Relaxed structures from a DFT study of F on Si's site at the stacking fault on (0001) in TaSi2 (P6222)

They can include metastable forms and reference structures, such as a clean host or a free molecule. Learned potentials proposed many of the starting structures, and made any amorphous part.

A guest at one site (FSi95Ta48), relaxed in r2SCAN:
144
Lattice="9.5525 0 0 -4.7762 8.2727 0 -1.1941 2.0682 26.3505" pbc="T T T"
Si 1.101 0.649 1.04
Si 5.914 0.773 1.044
Ta 3.494 2.03 1.038
Si 1.22 3.471 1.034
Si -1.17 4.82 1.045
Si 3.411 4.777 1.033
Ta 1.172 6.204 1.042
Ta 5.955 6.157 1.047
Si -1.134 7.62 1.033
Si 3.631 7.61 1.033
Ta -1.172 2.038 1.057
F 5.861 3.972 1.267
Si 0.004 1.306 3.249
Si 4.802 1.358 3.198
Si 2.387 2.823 3.235
Ta 0.017 4.134 3.241
Ta 4.816 4.151 3.163
Si -2.35 5.482 3.241
Si 2.385 5.451 3.238
Si 0.009 6.984 3.23
Si 4.782 6.959 3.215
Ta -2.382 8.277 3.21
Ta 2.394 8.272 3.231
Si 7.221 2.769 3.287
Si 3.651 0.65 5.404
Si 8.427 0.641 5.419
Ta 1.208 2.068 5.421
Ta 5.974 2.056 5.433
Si -1.238 3.468 5.416
Si 3.547 3.472 5.4
Si 1.264 4.79 5.423
Si 6.022 4.784 5.404
Ta -1.181 6.195 5.419
Ta 3.605 6.191 5.407
Si -3.629 7.611 5.407
Si 1.146 7.617 5.418
Si 1.14 0.65 7.601
Si 5.915 0.652 7.61
Ta 3.592 2.066 7.599
Ta 8.362 2.058 7.602
Si 1.262 3.474 7.604
Si 6.04 3.476 7.604
Si -1.246 4.79 7.605
Si 3.528 4.794 7.601
Ta -3.573 6.2 7.602
Ta 1.2 6.201 7.606
Si -1.128 7.614 7.601
Si 3.649 7.601 7.602
Si 0.007 1.283 9.783
Si 4.781 1.286 9.783
Si 2.393 2.846 9.782
Si 7.169 2.843 9.783
Ta 0.007 4.134 9.8
Ta 4.782 4.133 9.797
Si -2.381 5.422 9.783
Si 2.395 5.42 9.783
Si 0.003 6.984 9.785
Si 4.781 6.981 9.783
Ta -2.384 8.27 9.799
Ta 2.395 8.269 9.8
Ta 1.196 2.068 11.934
Ta 5.972 2.067 11.934
Ta -1.192 6.204 11.935
Ta 3.584 6.204 11.935
Si -1.204 3.342 11.988
Si 3.572 3.343 11.988
Si 1.208 4.93 11.988
Si 5.985 4.929 11.987
Si -3.592 7.478 11.988
Si 1.185 7.479 11.988
Si -1.18 9.066 11.988
Si 3.597 9.065 11.988
Si 2.39 1.353 14.221
Si 7.166 1.352 14.219
Si -0.003 2.785 14.22
Si 4.774 2.785 14.22
Ta -2.389 4.137 14.205
Ta 2.387 4.135 14.203
Si 0.002 5.488 14.221
Si 4.778 5.488 14.22
Si -2.391 6.92 14.22
Si 2.385 6.922 14.221
Ta -4.776 8.274 14.203
Ta 0 8.273 14.204
Si -1.222 3.372 16.44
Si 3.554 3.372 16.439
Si 1.216 4.906 16.438
Si 5.992 4.906 16.439
Si -3.612 7.509 16.438
Si 1.166 7.508 16.44
Si -1.172 9.042 16.439
Si 3.604 9.042 16.437
Ta 1.191 2.071 16.487
Ta 5.968 2.07 16.487
Ta -1.196 6.208 16.486
Ta 3.58 6.207 16.487
Si 2.451 2.732 18.638
Si 7.228 2.733 18.638
Ta -0.008 4.143 18.633
Ta 4.768 4.142 18.631
Si -2.462 5.553 18.636
Si 2.313 5.551 18.636
Si 0.062 6.866 18.64
Si 4.838 6.871 18.635
Ta -2.393 8.279 18.629
Ta 2.381 8.281 18.63
Si -4.852 9.691 18.637
Si -0.075 9.688 18.638
Si -0.069 2.729 20.823
Si 4.71 2.727 20.823
Ta 2.376 4.144 20.823
Ta 7.155 4.144 20.824
Si 0.041 5.555 20.831
Si 4.832 5.559 20.811
Si -2.448 6.867 20.819
Si 2.311 6.866 20.807
Ta -0.013 8.277 20.824
Ta 4.762 8.281 20.82
Si -2.341 9.693 20.821
Si 2.427 9.695 20.823
Ta 1.179 2.072 23.01
Ta 5.95 2.09 23.024
Si -1.205 3.39 23.016
Si 3.568 3.394 23.007
Si 1.185 4.906 23.023
Si 5.957 4.905 23.005
Ta -1.217 6.216 23.034
Ta 3.558 6.211 22.969
Si -3.599 7.533 23.002
Si 1.182 7.523 23.015
Si -1.198 9.036 23.017
Si 3.565 9.038 23.009
Ta 4.775 4.134 25.149
Si 4.819 6.883 25.1
Si 2.434 2.721 25.193
Si 7.223 2.721 25.204
Ta -0.006 4.136 25.204
Si 2.407 5.537 25.227
Si 0.055 6.856 25.204
Ta -2.4 8.271 25.199
Ta 2.385 8.261 25.199
Si -4.839 9.674 25.215
Si -0.074 9.701 25.222
Si -2.517 5.559 25.271

A guest at one site (FSi95Ta48), relaxed in r2SCAN:
144
Lattice="9.5525 0 0 -4.7762 8.2727 0 -1.1941 2.0682 26.3505" pbc="T T T"
Si 1.132 0.662 1.026
Si 5.912 0.657 1.044
Ta 3.547 2.099 0.974
Ta 8.35 2.073 1.022
Si 5.971 3.481 1.008
Si -1.279 4.79 1.04
Ta 5.965 6.211 1.042
Si -1.139 7.614 1.048
Si 1.203 3.498 1.051
Si 3.542 4.864 1.095
Ta 1.184 6.222 1.053
Si 3.64 7.624 1.058
Si -0.003 1.325 3.217
Si 4.769 1.339 3.21
Si 2.397 2.826 3.213
Si 7.162 2.84 3.213
Ta 4.783 4.148 3.246
Ta 0 4.155 3.231
Si -2.395 5.459 3.227
Si 2.392 5.468 3.224
Si -0.006 6.976 3.234
Si 4.782 6.978 3.229
Ta -2.389 8.302 3.22
Ta 2.379 8.288 3.234
Si 3.639 0.665 5.412
Si 8.419 0.667 5.412
Ta 1.191 2.082 5.405
Ta 5.965 2.08 5.403
Si -1.258 3.49 5.412
Si 3.517 3.493 5.415
Si 1.252 4.804 5.416
Si 6.03 4.802 5.421
Ta -1.196 6.214 5.411
Ta 3.587 6.216 5.407
Si -3.637 7.633 5.413
Si 1.131 7.628 5.415
Si 1.132 0.67 7.597
Si 5.909 0.669 7.596
Ta -1.197 2.076 7.601
Ta 3.58 2.078 7.6
Si 1.25 3.486 7.597
Si 6.026 3.484 7.597
Si -1.256 4.803 7.598
Si 3.521 4.806 7.597
Ta -3.584 6.215 7.603
Ta 1.19 6.214 7.602
Si -1.138 7.624 7.597
Si 3.64 7.623 7.597
Si -0.002 1.292 9.78
Si 4.773 1.292 9.781
Si 2.383 2.855 9.781
Si 7.16 2.855 9.782
Ta -0.003 4.142 9.795
Ta 4.773 4.14 9.793
Si -2.391 5.428 9.78
Si 2.387 5.428 9.78
Si -0.005 6.991 9.781
Si 4.771 6.992 9.782
Ta -2.392 8.279 9.794
Ta 2.385 8.279 9.794
Ta 1.191 2.069 11.932
Ta 5.968 2.069 11.933
Ta -1.197 6.205 11.932
Ta 3.581 6.205 11.932
Si -1.207 3.343 11.984
Si 3.57 3.343 11.984
Si 1.204 4.931 11.984
Si 5.979 4.931 11.984
Si -3.594 7.48 11.983
Si 1.181 7.48 11.984
Si -1.185 9.067 11.984
Si 3.591 9.068 11.984
Si 2.387 1.349 14.218
Si 7.164 1.347 14.218
Si -0.004 2.778 14.217
Si 4.771 2.779 14.219
Ta 2.386 4.131 14.201
Ta 7.161 4.131 14.2
Si -0.001 5.484 14.215
Si 4.774 5.486 14.217
Si -2.393 6.916 14.219
Si 2.385 6.914 14.217
Ta -0.002 8.269 14.2
Ta 4.773 8.268 14.2
Si -1.223 3.36 16.437
Si 3.555 3.362 16.436
Si 1.214 4.894 16.434
Si 5.992 4.896 16.437
Si -3.61 7.498 16.437
Si 1.166 7.498 16.435
Si -1.172 9.032 16.438
Si 3.603 9.031 16.438
Ta 1.19 2.058 16.481
Ta 5.967 2.059 16.485
Ta -1.198 6.198 16.48
Ta 3.58 6.197 16.483
Si 2.458 2.705 18.622
Si 7.231 2.713 18.637
Ta -0.001 4.12 18.626
Ta 4.774 4.123 18.628
Si -2.456 5.536 18.635
Si 2.311 5.544 18.626
Si 0.062 6.855 18.632
Si 4.843 6.851 18.637
Ta -2.387 8.259 18.63
Ta 2.383 8.261 18.631
Si -4.843 9.665 18.637
Si -0.064 9.668 18.646
Si -0.056 2.705 20.817
Si 4.713 2.709 20.83
Ta 2.393 4.113 20.779
Ta 7.167 4.123 20.82
Si 0.046 5.529 20.809
Si 4.824 5.532 20.816
Si 2.328 6.841 20.814
Si -2.449 6.852 20.824
Ta -0.001 8.249 20.842
Ta 4.767 8.246 20.832
Si -2.335 9.675 20.822
Si 2.44 9.675 20.824
Si 1.176 4.87 22.905
Ta 1.204 2.074 23.013
Ta 5.973 2.066 23.017
Si -1.186 3.382 23.025
Si 3.554 3.453 23.037
Si 5.978 4.886 23.004
Ta -1.188 6.197 23.012
Ta 3.584 6.208 22.965
Si -3.589 7.497 23.031
Si -1.191 9.031 23.014
Si 3.583 9.035 23.013
Si 1.218 7.45 23.081
Si 2.514 2.635 25.196
Si 7.243 2.699 25.202
Ta 0.046 4.148 25.209
Ta 4.853 4.081 25.198
Si -2.45 5.55 25.195
Si 4.73 6.807 25.206
Si -0.008 6.922 25.207
Ta -2.378 8.256 25.203
Ta 2.401 8.307 25.217
Si -4.827 9.681 25.195
Si -0.036 9.664 25.196
F 1.986 5.155 25.419
